Relaxed structures from a DFT study of interstitial H near the interface of HfO2 on Si(001)

They can include metastable forms and reference structures, such as a clean host or a free molecule. Learned potentials proposed many of the starting structures, and made any amorphous part.

A periodic cell (H5Hf39O90Si104, charge +1), relaxed in r2SCAN:
238
Lattice="10.8885 0 0 0 10.8885 0 -0.3885 -0.5417 31.6355" pbc="T T T"
O 1.329 9.36 0.148
O 1.205 4.165 0.249
Si 7.641 8.377 0.382
Si 0.158 10.487 0.408
Si 5.356 10.702 0.418
Si 2.402 3.074 0.542
Si 10.871 5.192 0.643
Si 7.441 3.182 0.723
Si 5.824 4.976 0.722
Si 2.387 8.224 0.679
Si 1.232 1.321 1.678
Si 9.323 9.481 1.691
Si 6.532 1.337 1.825
Si 9.306 4.027 1.912
Si 3.971 4.11 1.923
Si 6.694 6.797 1.891
Si 3.926 9.501 1.872
Si 1.136 6.753 1.96
Si 8.011 -0.012 3.101
Si 10.726 2.611 3.142
Si 2.555 0.023 3.169
Si 5.284 8.132 3.222
Si 10.628 8.158 3.196
Si 5.22 2.661 3.272
Si 2.585 5.451 3.265
Si 8.056 5.475 3.284
Si 9.354 1.311 4.533
Si 1.192 4.026 4.525
Si 1.159 9.531 4.511
Si 6.667 9.525 4.521
Si 3.877 1.324 4.621
Si 6.631 4.069 4.562
Si 3.912 6.814 4.615
Si 9.384 6.811 4.648
Si 5.295 -0.03 5.914
Si 10.703 -0.026 5.914
Si 2.529 2.707 5.946
Si 8.008 2.699 5.897
Si 5.274 5.426 5.941
Si 10.762 5.411 5.923
Si 2.522 8.181 5.912
Si 7.991 8.179 5.937
Si 1.165 1.343 7.281
Si 6.645 1.345 7.281
Si 3.906 4.069 7.304
Si 9.371 4.063 7.259
Si 1.208 6.788 7.299
Si 6.636 6.808 7.281
Si 3.912 9.514 7.267
Si 9.356 9.517 7.307
Si 2.554 -0.008 8.612
Si 5.282 2.706 8.649
Si 10.717 2.717 8.639
Si 8.017 5.442 8.604
Si 5.259 8.15 8.636
Si 7.997 -0.008 8.665
Si 2.564 5.438 8.678
Si 10.718 8.147 8.653
Si 3.891 1.343 9.994
Si 9.368 1.37 10.008
Si 1.185 4.064 10.024
Si 6.662 4.102 9.971
Si 3.941 6.795 10.034
Si 9.359 6.773 10.008
Si 1.218 9.518 9.984
Si 6.606 9.512 10.007
Si -0.122 0.014 11.332
Si 8.024 2.772 11.34
Si 7.951 8.109 11.342
Si 5.234 -0.009 11.366
Si 2.553 2.7 11.382
Si 5.311 5.419 11.377
Si 10.728 5.433 11.392
Si 2.571 8.17 11.364
Si 6.584 1.454 12.621
Si 9.358 9.511 12.57
Si 3.941 4.052 12.724
Si 1.248 6.785 12.721
Si 1.207 1.351 12.783
Si 9.371 4.089 12.782
Si 6.633 6.761 12.797
Si 3.893 9.518 12.777
Si 7.987 0.057 13.791
Si 10.697 8.173 13.944
Si 5.28 2.723 14.139
Si 2.65 5.427 14.1
Si 5.231 8.124 14.131
Si 2.56 0.004 14.184
Si -0.111 2.761 14.15
Si 8.007 5.406 14.193
Si 6.692 9.625 15.165
Si 9.261 1.335 15.256
Si 9.484 6.794 15.405
Si 1.138 9.446 15.405
Si 1.314 4.102 15.535
Si 3.974 1.329 15.58
Si 6.602 4.075 15.601
Si 3.93 6.767 15.615
Si 8.144 8.38 16.427
Si 10.363 -0.244 16.526
Si 1.995 7.655 16.647
Si 7.714 2.326 16.718
Si 0.355 5.899 16.712
Si 5.572 0.021 16.774
Si 2.933 2.992 16.913
Si 5.139 5.276 17.093
O 9.212 9.532 17.191
O 6.646 1.179 17.336
O 7.049 7.719 17.386
O 4.014 4.104 17.536
H 8.416 2.859 17.919
O 10.626 0.486 17.989
H 2.172 8.1 18.048
O 5.045 9.924 18.017
O 0.008 5.46 18.236
O 2.461 2.332 18.355
O 5.703 5.884 18.519
H 6.43 2.664 19.033
Hf 5.957 8.028 19.033
Hf 9.252 10.273 19.254
Hf 0.999 1.429 19.453
O 7.668 9.118 19.457
O 1.678 10.327 19.541
O 5.968 3.289 19.604
O 3.863 7.884 19.587
Hf 3.664 10 19.72
O 10.592 2.882 19.801
O 8.608 6.237 19.84
O 8.088 0.938 19.858
O 4.542 1.019 20.008
Hf 10.12 4.898 19.952
Hf 3.936 3.129 20.239
O 10.114 8.783 20.252
Hf 6.857 5.097 20.434
O 2.478 4.502 20.487
O 8.468 3.82 20.597
O 5.4 9.543 20.715
O 10.476 0.417 20.763
O 6.542 7.17 20.763
Hf 6.37 0.48 20.895
O 4.827 4.998 21.019
O 2.145 1.948 21.055
Hf 3.292 6.567 21.113
Hf 8.43 7.899 21.182
Hf 9.167 2.052 21.355
O 0.353 5.299 21.529
Hf 0.842 9.594 21.471
O 1.511 7.655 21.574
O 2.932 10.076 21.642
O 7.56 9.921 21.918
O 7.239 1.9 22.114
O 4.154 2.814 22.238
Hf 1.62 3.8 22.289
O 9.129 6.354 22.406
O 4.387 7.539 22.363
O 6.899 4.985 22.471
O -0.261 2.828 22.558
O 5.252 0.339 22.721
Hf 3.224 0.845 22.772
O 10.116 8.735 22.784
O 3.021 5.368 22.917
Hf 5.639 8.972 22.852
Hf 0.152 6.772 23.009
Hf 5.04 4.515 23.227
O 1.034 -0.268 23.263
O 7.423 7.974 23.265
O 9.169 0.777 23.391
O 2.024 2.247 23.65
Hf 8.595 9.759 23.776
O 0.849 5.033 24.045
Hf 7.844 6.006 24.033
Hf 0.188 1.462 24.084
Hf 6.782 1.477 24.084
O 1.631 7.718 24.341
O 6.092 3.271 24.364
O 3.279 -0.255 24.517
O 5.738 5.998 24.52
O 6.694 10.338 24.524
O 9.932 6.661 24.835
O 4.929 8.58 24.78
Hf 2.622 5.968 24.945
O 3.694 4.218 25.094
O 8.553 4.426 25.207
Hf 1.652 9.557 25.303
O 0.257 2.847 25.531
O 5.103 1.37 25.558
O 8.924 9.617 25.72
O 0.705 0.386 25.789
O 7.997 1.51 25.757
Hf 10.519 4.788 25.771
O 7.654 7.059 25.846
Hf 4.787 10.296 25.916
Hf 5.676 7.243 26.137
Hf 4.352 2.982 26.463
O 1.414 5.645 26.534
O 3.655 6.817 26.482
Hf 9.421 7.754 26.599
Hf 7.784 3.283 26.831
O 0.367 8.673 26.752
O 3.062 9.482 26.799
O 5.925 4.182 26.893
O 6.219 9.185 27.055
Hf 8.01 -0.137 27.315
O 9.767 3.37 27.341
Hf 0.467 1.816 27.367
O 2.486 2.695 27.365
O 9.892 5.973 27.505
O 4.494 0.337 27.929
O 9.813 0.49 27.875
O 7.085 1.693 28.003
Hf 2.329 6.667 28.123
O 6.122 6.723 28.125
O 8.897 8.892 28.222
O 1.43 0.216 28.544
O 7.823 4.311 28.733
O 3.664 5.279 28.675
Hf -0.07 9.72 28.72
O 4.73 2.946 28.769
Hf 3.128 9.929 28.829
Hf 5.852 4.877 28.891
Hf 10.067 4.609 29.025
O 1.646 8.466 29.015
O 0.506 2.967 29.099
O 6.936 -0.445 29.184
Hf 2.476 3.625 29.182
O 1.184 5.367 29.171
O 4.376 8.429 29.229
Hf 6.363 8.476 29.2
Hf 5.64 1.165 29.288
O 7.496 7.35 30.489
O 10.203 10.256 30.525
O 4.419 -0.051 30.626
O 2.775 2.416 30.741
O 5.356 4.868 30.798
H 7.243 2.305 30.87
O 9.766 5.121 30.91
H 2.65 7.004 31.157
O 6.084 9.011 31.554

A periodic cell (H5Hf39O90Si104, charge -1), relaxed in r2SCAN:
238
Lattice="10.8885 0 0 0 10.8885 0 -0.3885 -0.5417 31.6355" pbc="T T T"
O 1.343 9.352 0.156
O 1.194 4.148 0.278
Si 7.647 8.386 0.385
Si 0.166 10.476 0.391
Si 5.376 10.719 0.435
Si 2.409 3.073 0.542
Si 10.871 5.191 0.647
Si 7.454 3.181 0.736
Si 5.835 4.974 0.72
Si 2.404 8.222 0.686
Si 1.236 1.314 1.673
Si 9.335 9.479 1.694
Si 6.546 1.343 1.851
Si 9.308 4.031 1.927
Si 3.98 4.108 1.925
Si 6.7 6.797 1.893
Si 3.937 9.508 1.877
Si 1.145 6.751 1.964
Si 8.024 -0.015 3.113
Si 10.731 2.607 3.143
Si 2.554 0.019 3.172
Si 5.288 8.13 3.226
Si 10.636 8.155 3.202
Si 5.223 2.665 3.286
Si 2.592 5.447 3.269
Si 8.054 5.477 3.296
Si 9.361 1.31 4.543
Si 1.195 4.021 4.529
Si 1.162 9.529 4.521
Si 6.671 9.521 4.527
Si 3.876 1.322 4.626
Si 6.631 4.071 4.577
Si 3.916 6.813 4.621
Si 9.386 6.81 4.655
Si 5.294 -0.036 5.918
Si 10.705 -0.029 5.926
Si 8.009 2.696 5.908
Si 10.762 5.405 5.929
Si 2.523 8.176 5.921
Si 7.991 8.176 5.947
Si 2.528 2.702 5.954
Si 5.271 5.427 5.954
Si 1.165 1.341 7.294
Si 6.642 1.339 7.288
Si 3.9 4.068 7.312
Si 9.371 4.06 7.272
Si 1.205 6.782 7.307
Si 6.636 6.805 7.294
Si 3.913 9.51 7.276
Si 9.353 9.514 7.317
Si 2.554 -0.012 8.623
Si 8.017 5.439 8.619
Si 5.255 8.144 8.649
Si 7.991 -0.015 8.678
Si 5.278 2.703 8.653
Si 10.712 2.711 8.655
Si 2.554 5.428 8.692
Si 10.713 8.14 8.662
Si 3.886 1.348 10.003
Si 9.36 1.362 10.022
Si 1.173 4.058 10.047
Si 6.659 4.093 9.979
Si 3.934 6.784 10.044
Si 9.359 6.769 10.027
Si 1.213 9.511 9.99
Si 6.599 9.504 10.023
Si -0.128 0.004 11.342
Si 5.228 -0.004 11.369
Si 2.542 2.692 11.402
Si 8.017 2.767 11.355
Si 5.303 5.401 11.385
Si 10.715 5.426 11.423
Si 7.946 8.101 11.361
Si 2.557 8.156 11.369
Si 6.579 1.447 12.637
Si 9.354 9.507 12.591
Si 3.927 4.049 12.743
Si 1.25 6.772 12.747
Si 1.179 1.35 12.799
Si 9.354 4.075 12.816
Si 6.624 6.74 12.804
Si 3.87 9.528 12.759
Si 8 0.073 13.815
Si 10.679 8.147 13.963
Si 2.637 5.407 14.138
Si 5.225 8.144 14.085
Si 2.532 -0.012 14.185
Si 5.252 2.695 14.151
Si -0.095 2.784 14.189
Si 7.97 5.376 14.236
Si 6.708 9.592 15.139
Si 9.256 1.364 15.294
Si 9.492 6.744 15.432
Si 1.11 9.43 15.423
Si 3.958 1.287 15.581
Si 1.427 3.993 15.597
Si 6.539 4.032 15.648
Si 3.948 6.824 15.578
Si 8.137 8.34 16.422
Si 10.324 -0.262 16.547
Si 1.983 7.622 16.638
Si 5.569 -0.032 16.74
Si 0.388 5.804 16.698
Si 7.676 2.298 16.788
Si 3.226 2.939 17.124
Si 5.101 5.357 17.086
O 9.179 9.505 17.191
O 6.687 1.062 17.316
O 6.99 7.688 17.33
O 3.715 4.519 17.469
O 10.59 0.436 18.02
H 4.528 2.513 17.959
H 8.373 2.838 17.983
H 2.178 8.068 18.038
O 5.01 9.903 17.983
O -0.007 5.415 18.224
O 2.303 2.451 18.408
O 5.761 5.803 18.531
Hf 5.984 8.004 19.041
Hf 9.228 10.232 19.299
O 7.726 8.979 19.422
Hf 0.984 1.394 19.463
O 1.671 10.291 19.54
O 3.906 7.873 19.581
Hf 3.667 9.969 19.711
O 10.552 2.823 19.807
O 8.585 6.15 19.848
O 8.08 0.889 19.894
O 4.289 1.023 20.049
Hf 10.119 4.849 19.955
O 5.978 2.987 20.081
Hf 3.928 3.128 20.118
O 10.124 8.735 20.278
Hf 6.823 4.954 20.434
O 2.48 4.527 20.501
O 5.485 9.704 20.631
O 8.497 3.775 20.654
O 10.473 0.36 20.794
Hf 6.246 0.892 20.794
O 6.528 7.132 20.764
O 4.811 5.053 21.025
O 2.046 1.931 21.103
Hf 3.329 6.583 21.118
Hf 8.404 7.838 21.168
Hf 9.209 2.009 21.381
O 0.346 5.25 21.542
Hf 0.847 9.561 21.471
O 1.506 7.622 21.571
O 2.932 10.035 21.647
O 7.614 9.89 21.9
O 7.316 1.935 22.198
O 4.03 2.872 22.221
Hf 1.677 3.777 22.279
O 4.41 7.639 22.321
O 9.133 6.317 22.418
O 6.889 4.929 22.487
O -0.224 2.807 22.577
O 5.258 0.456 22.665
Hf 3.217 0.868 22.701
Hf 5.698 9.075 22.736
O 10.152 8.699 22.818
O 3.037 5.421 22.93
Hf 0.157 6.738 22.988
Hf 5.006 4.5 23.193
O 1.035 -0.304 23.29
O 7.415 7.945 23.255
O 9.216 0.755 23.416
O 2.051 2.217 23.693
Hf 8.617 9.741 23.714
Hf 7.827 5.99 24.009
Hf 0.214 1.455 24.089
Hf 6.787 1.471 24.097
O 0.867 5.024 24.06
O 1.632 7.712 24.34
O 5.973 3.228 24.4
O 3.305 -0.269 24.477
O 5.719 5.969 24.511
O 6.675 10.339 24.453
O 4.968 8.565 24.746
O 9.935 6.64 24.837
Hf 2.619 5.979 24.937
O 3.653 4.221 25.082
O 8.545 4.402 25.211
Hf 1.664 9.57 25.24
O 0.249 2.842 25.542
O 5.134 1.32 25.597
O 8.871 9.6 25.706
O 0.741 0.388 25.809
O 7.997 1.503 25.774
Hf 10.517 4.787 25.76
O 7.651 7.02 25.846
Hf 4.792 10.256 25.872
Hf 5.674 7.233 26.089
Hf 4.383 2.982 26.39
O 1.411 5.639 26.541
O 3.659 6.813 26.488
Hf 9.413 7.756 26.563
O 0.354 8.691 26.731
Hf 7.799 3.278 26.847
O 3.064 9.468 26.777
O 5.936 4.174 26.895
O 6.232 9.182 27.048
Hf 8.011 -0.145 27.303
O 2.513 2.68 27.342
Hf 0.483 1.813 27.358
O 9.775 3.367 27.36
O 9.898 5.977 27.51
O 4.5 0.314 27.933
O 9.824 0.479 27.863
O 7.106 1.694 28.024
Hf 2.322 6.65 28.104
O 6.112 6.72 28.114
O 8.9 8.88 28.215
O 1.439 0.205 28.556
O 7.826 4.319 28.743
O 3.672 5.281 28.682
Hf -0.066 9.704 28.679
O 4.734 2.943 28.775
Hf 3.127 9.913 28.78
Hf 5.854 4.877 28.878
Hf 10.091 4.612 29.017
O 1.65 8.443 28.994
O 0.534 2.962 29.095
O 6.945 -0.453 29.184
Hf 2.51 3.608 29.152
O 1.199 5.353 29.182
Hf 6.379 8.471 29.168
Hf 5.636 1.154 29.271
O 4.402 8.459 29.27
O 7.498 7.359 30.496
O 10.211 10.225 30.51
O 4.454 -0.011 30.664
O 2.78 2.428 30.746
O 5.368 4.866 30.8
H 7.281 2.298 30.895
O 9.772 5.114 30.913
H 2.668 6.997 31.17
O 6.106 9.029 31.597

A periodic cell (H5Hf39O90Si104, charge -1), relaxed in r2SCAN:
238
Lattice="10.8885 0 0 0 10.8885 0 -0.3885 -0.5417 31.6355" pbc="T T T"
O 6.58 9.629 0.029
O 1.405 9.385 0.148
O 1.236 4.176 0.291
Si 7.694 8.412 0.398
Si 0.205 10.482 0.391
Si 5.485 10.789 0.507
Si 2.432 3.078 0.558
Si 0.013 5.21 0.65
Si 5.883 4.978 0.718
Si 2.467 8.256 0.683
Si 7.514 3.195 0.76
Si 1.263 1.325 1.685
Si 9.392 9.485 1.713
Si 6.635 1.38 1.931
Si 4.027 4.11 1.924
Si 6.74 6.811 1.891
Si 3.997 9.544 1.879
Si 9.355 4.053 1.951
Si 1.196 6.777 1.95
Si 2.598 0.036 3.178
Si 8.098 -0.005 3.151
Si 10.772 2.622 3.162
Si 5.332 8.148 3.228
Si 10.692 8.167 3.212
Si 5.27 2.692 3.316
Si 2.638 5.462 3.259
Si 8.093 5.499 3.306
Si 1.243 4.041 4.532
Si 1.21 9.546 4.531
Si 6.718 9.533 4.537
Si 3.916 1.339 4.637
Si 9.419 1.325 4.574
Si 6.675 4.098 4.597
Si 3.959 6.827 4.62
Si 9.431 6.828 4.662
Si 5.336 -0.022 5.923
Si 10.759 -0.017 5.945
Si 8.05 2.711 5.92
Si 10.804 5.419 5.932
Si 2.568 8.188 5.925
Si 2.57 2.721 5.963
Si 5.312 5.449 5.965
Si 8.036 8.19 5.957
Si 1.211 1.358 7.306
Si 6.681 1.353 7.296
Si 3.945 4.083 7.321
Si 9.413 4.075 7.276
Si 1.246 6.797 7.31
Si 6.677 6.824 7.303
Si 3.955 9.523 7.28
Si 9.396 9.528 7.326
Si 2.598 0.002 8.628
Si 8.055 5.451 8.62
Si 8.029 -0.001 8.682
Si 5.316 2.712 8.664
Si 10.75 2.724 8.659
Si 2.598 5.446 8.693
Si 5.295 8.161 8.655
Si 10.753 8.151 8.668
Si 3.926 1.351 10.017
Si 9.394 1.378 10.026
Si 1.22 4.069 10.039
Si 6.697 4.108 9.981
Si 3.971 6.805 10.049
Si 9.393 6.78 10.027
Si 1.251 9.529 9.991
Si 6.636 9.52 10.028
Si -0.093 0.02 11.342
Si 5.263 -0.005 11.388
Si 2.579 2.703 11.404
Si 8.041 2.772 11.359
Si -0.129 5.431 11.405
Si 5.339 5.419 11.384
Si 7.979 8.114 11.36
Si 2.596 8.184 11.374
Si 9.384 9.524 12.582
Si 6.597 1.461 12.651
Si 3.974 4.055 12.739
Si 1.273 6.796 12.724
Si 1.229 1.35 12.802
Si 9.402 4.081 12.791
Si 6.657 6.756 12.805
Si 3.912 9.527 12.796
Si 8.018 0.074 13.807
Si 10.712 8.171 13.948
Si 2.683 5.448 14.095
Si 5.253 8.122 14.132
Si 2.574 0.006 14.213
Si -0.097 2.749 14.175
Si 5.268 2.706 14.177
Si 8.031 5.391 14.193
Si 6.706 9.633 15.149
Si 9.268 1.339 15.308
Si 9.483 6.797 15.401
Si 1.144 9.438 15.411
Si 1.34 4.129 15.507
Si 6.638 4.051 15.595
Si 3.963 6.77 15.63
Si 3.94 1.331 15.651
Si 8.116 8.361 16.431
Si 10.349 10.598 16.543
Si 2.011 7.65 16.645
Si 0.359 5.901 16.694
Si 5.566 0.005 16.758
Si 7.707 2.315 16.792
Si 2.912 3.054 16.954
Si 5.211 5.263 17.077
O 9.205 9.483 17.187
O 6.647 1.142 17.314
O 6.978 7.681 17.323
O 4.093 4.095 17.503
O 10.631 0.406 18.001
H 8.412 2.854 17.979
H 2.175 8.097 18.045
O 5.077 9.884 17.96
H 2.735 0.316 18.191
O -0.001 5.431 18.194
O 2.351 2.651 18.428
O 5.781 5.782 18.518
Hf 5.959 8.051 19.043
Hf 9.282 10.187 19.312
Hf 1.123 1.267 19.385
O 7.746 8.963 19.412
O 3.875 7.883 19.545
Hf 3.569 10.034 19.598
O 10.643 2.753 19.743
O 1.51 10.08 19.678
O 8.097 0.84 19.827
Hf 10.146 4.773 19.91
O 8.609 6.109 19.863
O 4.315 1.066 20.022
O 5.958 3.017 19.966
Hf 3.923 3.171 20.166
O 10.099 8.677 20.335
Hf 6.829 4.936 20.396
O 2.462 4.575 20.507
O 8.51 3.72 20.551
O 5.451 9.71 20.556
Hf 6.253 0.84 20.736
O 6.51 7.119 20.726
O 10.489 0.34 20.781
O 4.808 5.05 21.014
O 2.075 1.928 21.058
Hf 3.32 6.594 21.096
Hf 8.382 7.793 21.158
Hf 9.241 1.973 21.3
O 0.291 5.211 21.535
Hf 0.839 9.504 21.524
O 1.502 7.573 21.605
O 2.941 10.074 21.626
O 7.565 9.895 21.89
O 7.332 1.917 22.11
O 4.023 2.884 22.222
Hf 1.647 3.767 22.267
O 4.406 7.634 22.303
O 6.893 4.942 22.447
O 9.109 6.306 22.44
O -0.242 2.776 22.55
O 5.271 0.468 22.63
Hf 3.231 0.873 22.68
Hf 5.663 9.087 22.695
O 3.032 5.404 22.929
O 10.122 8.669 22.868
Hf 0.13 6.702 22.995
Hf 5.019 4.503 23.183
O 7.376 7.941 23.24
O 1.01 -0.337 23.328
O 9.177 0.737 23.417
O 2.019 2.201 23.659
Hf 8.581 9.716 23.703
Hf 6.82 1.478 24.022
O 0.849 4.992 24.048
Hf 7.799 5.984 24.004
Hf 0.188 1.434 24.076
O 6.071 3.246 24.316
O 1.62 7.681 24.349
O 3.298 -0.267 24.454
O 5.69 5.968 24.501
O 6.634 10.352 24.459
O 4.948 8.563 24.721
O 9.919 6.616 24.846
Hf 2.612 5.938 24.921
O 3.661 4.176 25.088
O 8.524 4.397 25.195
Hf 1.644 9.559 25.206
O 5.114 1.368 25.548
O 0.216 2.82 25.529
O 8.838 9.585 25.695
O 0.734 0.38 25.812
O 7.983 1.494 25.756
Hf 10.486 4.763 25.754
O 7.617 7.008 25.849
Hf 4.816 10.283 25.812
Hf 5.637 7.244 26.078
Hf 4.322 2.946 26.442
O 1.389 5.582 26.521
O 3.632 6.779 26.487
Hf 9.389 7.743 26.551
O 0.328 8.685 26.714
O 3.077 9.431 26.72
Hf 7.752 3.272 26.808
O 5.89 4.162 26.879
O 6.208 9.189 27.031
Hf 7.986 -0.133 27.273
O 9.733 3.35 27.345
Hf 0.442 1.799 27.35
O 2.451 2.669 27.363
O 9.881 5.964 27.505
O 4.464 0.341 27.901
O 9.801 0.454 27.861
O 7.093 1.708 28.006
Hf 2.252 6.596 28.076
O 6.045 6.739 28.123
O 8.873 8.857 28.211
O 1.415 0.181 28.544
O 7.791 4.335 28.72
O 3.618 5.271 28.707
Hf -0.097 9.683 28.67
Hf 3.092 9.88 28.663
O 4.693 2.946 28.765
Hf 5.811 4.879 28.858
Hf 10.022 4.59 29.011
O 1.642 8.404 28.95
O 6.947 -0.436 29.149
O 0.472 2.937 29.106
Hf 2.444 3.593 29.174
O 1.141 5.325 29.181
Hf 6.405 8.492 29.159
Hf 5.613 1.155 29.254
O 4.451 8.607 29.365
O 7.516 7.39 30.505
O 10.217 10.203 30.515
O 2.762 2.407 30.746
O 4.624 0.159 30.793
O 5.398 4.853 30.796
H 7.349 2.284 30.933
O 9.766 5.095 30.923
H 2.726 7.025 31.168

A periodic cell (H5Hf39O90Si104, charge -1), relaxed in r2SCAN:
238
Lattice="10.8885 0 0 0 10.8885 0 -0.3885 -0.5417 31.6355" pbc="T T T"
O 1.358 9.354 0.153
O 1.212 4.151 0.268
Si 7.658 8.384 0.377
Si 0.178 10.474 0.393
Si 5.388 10.72 0.435
Si 2.422 3.07 0.534
Si -0.004 5.188 0.645
Si 7.469 3.178 0.73
Si 5.847 4.969 0.718
Si 2.418 8.221 0.681
Si 1.253 1.311 1.67
Si 9.349 9.473 1.691
Si 6.565 1.339 1.848
Si 9.325 4.024 1.923
Si 3.995 4.099 1.921
Si 6.717 6.793 1.887
Si 3.953 9.502 1.875
Si 1.162 6.747 1.959
Si 8.041 -0.021 3.111
Si 10.749 2.601 3.142
Si 2.573 0.016 3.17
Si 5.306 8.123 3.223
Si 10.653 8.15 3.198
Si 5.242 2.659 3.283
Si 2.609 5.441 3.264
Si 8.074 5.473 3.289
Si 9.381 1.302 4.542
Si 1.215 4.014 4.526
Si 1.181 9.523 4.517
Si 6.691 9.513 4.524
Si 3.898 1.314 4.625
Si 6.652 4.066 4.571
Si 3.936 6.804 4.618
Si 9.406 6.803 4.651
Si 5.316 -0.044 5.916
Si 10.727 -0.037 5.925
Si 8.03 2.691 5.903
Si 10.783 5.398 5.926
Si 2.544 8.169 5.917
Si 8.013 8.168 5.944
Si 2.55 2.695 5.951
Si 5.294 5.418 5.95
Si 1.19 1.331 7.292
Si 6.667 1.332 7.282
Si 3.928 4.055 7.311
Si 9.395 4.05 7.267
Si 1.228 6.774 7.303
Si 6.659 6.796 7.29
Si 3.935 9.501 7.274
Si 9.377 9.504 7.314
Si 2.576 -0.023 8.625
Si 8.039 5.426 8.614
Si 5.282 8.139 8.644
Si 8.022 -0.016 8.671
Si 5.298 2.681 8.654
Si 10.74 2.703 8.651
Si 2.584 5.422 8.683
Si 10.737 8.129 8.66
Si 3.908 1.326 10.016
Si 9.398 1.352 10.023
Si 1.212 4.047 10.036
Si 6.685 4.07 9.969
Si 3.961 6.778 10.038
Si 9.38 6.758 10.021
Si 1.235 9.501 9.993
Si 6.627 9.51 10.01
Si 8.043 2.746 11.349
Si 7.975 8.114 11.34
Si -0.093 -0.004 11.357
Si 5.257 -0.024 11.386
Si 2.564 2.678 11.41
Si -0.139 5.408 11.402
Si 5.327 5.383 11.365
Si 2.589 8.155 11.369
Si 6.615 1.427 12.646
Si 9.371 9.511 12.596
Si 3.969 4.025 12.74
Si 1.268 6.77 12.727
Si 1.223 1.331 12.832
Si 9.401 4.052 12.788
Si 6.654 6.737 12.75
Si 3.906 9.497 12.791
Si 8.027 0.063 13.849
Si -0.162 8.167 13.952
Si 2.662 5.4 14.102
Si 8.023 5.401 14.141
Si 5.231 8.048 14.095
Si 2.61 -0.006 14.235
Si -0.16 2.683 14.205
Si 5.337 2.725 14.162
Si 6.696 9.534 15.096
Si 9.136 1.391 15.411
Si 9.503 6.761 15.377
Si 1.138 9.449 15.435
Si 1.316 4.063 15.507
Si 4.072 1.314 15.631
Si 6.696 4.072 15.584
Si 3.94 6.729 15.633
Si 8.142 8.322 16.406
Si 10.302 -0.26 16.523
Si 1.993 7.625 16.641
Si 0.36 5.857 16.698
Si 5.645 -0.136 16.767
Si 2.936 2.973 16.9
Si 7.422 2.347 17.028
Si 5.177 5.201 17.076
O 9.205 9.457 17.182
O 6.942 0.711 17.339
O 7.022 7.627 17.322
O 3.989 4.095 17.568
H 6.104 2.772 17.68
O 10.587 0.42 18.012
H 8.405 2.909 17.996
O 5.002 9.787 17.963
H 2.178 8.039 18.051
O -0.005 5.431 18.218
O 2.378 2.346 18.316
O 5.758 5.742 18.529
Hf 5.97 7.962 18.996
Hf 9.185 10.245 19.26
Hf 0.981 1.387 19.433
O 7.682 8.986 19.405
O 1.673 10.292 19.533
O 3.901 7.864 19.582
Hf 3.678 9.98 19.693
O 10.572 2.839 19.786
O 8.574 6.157 19.848
O 8.071 0.906 19.916
O 4.326 1.047 19.912
Hf 10.106 4.855 19.942
O 5.947 2.998 20.144
Hf 3.911 3.156 20.18
O 10.083 8.769 20.272
Hf 6.814 4.955 20.438
O 2.457 4.552 20.482
O 8.494 3.781 20.658
O 6.505 7.126 20.745
O 5.457 9.726 20.651
O 10.477 0.381 20.765
Hf 6.233 0.896 20.795
O 4.791 5.069 21.04
O 2.069 1.954 21.061
Hf 3.314 6.611 21.121
Hf 8.369 7.855 21.15
Hf 9.2 2.014 21.374
O 0.322 5.271 21.535
Hf 0.833 9.586 21.452
O 1.488 7.646 21.562
O 2.929 10.067 21.63
O 7.585 9.909 21.898
O 7.314 1.941 22.21
O 3.991 2.897 22.235
Hf 1.65 3.799 22.275
O 4.394 7.657 22.332
O 9.114 6.352 22.416
O 6.876 4.942 22.495
O -0.233 2.821 22.566
O 5.222 0.494 22.659
Hf 3.177 0.869 22.729
Hf 5.673 9.104 22.742
O 10.15 8.733 22.823
O 3.01 5.438 22.928
Hf 0.137 6.764 22.98
Hf 4.988 4.532 23.202
O 7.389 7.963 23.246
O 1.052 -0.262 23.266
O 9.222 0.755 23.399
O 2.022 2.248 23.685
Hf 8.598 9.754 23.706
Hf 7.813 6.014 24.006
Hf 0.193 1.472 24.086
Hf 6.759 1.492 24.098
O 0.843 5.044 24.055
O 1.615 7.735 24.336
O 5.936 3.244 24.405
O 6.648 10.36 24.445
O 3.292 -0.254 24.49
O 5.703 5.989 24.512
O 9.918 6.661 24.834
O 4.948 8.583 24.757
Hf 2.596 5.999 24.935
O 3.634 4.247 25.084
O 8.527 4.421 25.209
Hf 1.65 9.583 25.248
O 0.232 2.86 25.539
O 5.116 1.335 25.609
O 8.849 9.617 25.701
O 0.722 0.401 25.8
O 7.984 1.522 25.763
Hf 10.499 4.806 25.757
O 7.634 7.041 25.843
Hf 4.78 10.272 25.888
Hf 5.657 7.25 26.094
Hf 4.375 3.007 26.387
O 1.391 5.658 26.539
O 3.642 6.827 26.488
Hf 9.396 7.773 26.561
O 0.338 8.709 26.728
Hf 7.789 3.294 26.847
O 3.047 9.482 26.783
O 5.93 4.198 26.89
O 6.222 9.199 27.052
Hf 8 -0.129 27.301
O 2.5 2.697 27.337
Hf 0.473 1.829 27.355
O 9.764 3.383 27.358
O 9.88 5.995 27.509
O 4.487 0.32 27.943
O 9.812 0.496 27.861
O 7.092 1.708 28.017
Hf 2.31 6.662 28.106
O 6.1 6.737 28.117
O 8.886 8.899 28.212
O 1.428 0.22 28.551
O 7.816 4.332 28.743
O 3.661 5.293 28.683
Hf -0.077 9.72 28.677
O 4.726 2.957 28.76
Hf 3.116 9.924 28.79
Hf 5.844 4.892 28.877
Hf 10.079 4.627 29.016
O 1.636 8.455 28.991
O 0.523 2.974 29.092
O 6.938 -0.435 29.184
Hf 2.499 3.618 29.15
O 1.187 5.364 29.179
Hf 6.373 8.487 29.174
Hf 5.626 1.169 29.273
O 4.394 8.472 29.272
O 7.503 7.362 30.485
O 10.216 10.227 30.514
O 4.457 -0.003 30.671
O 2.784 2.424 30.732
O 5.367 4.863 30.799
H 7.289 2.295 30.887
O 9.776 5.114 30.916
H 2.679 6.999 31.161
O 6.115 9.029 31.585
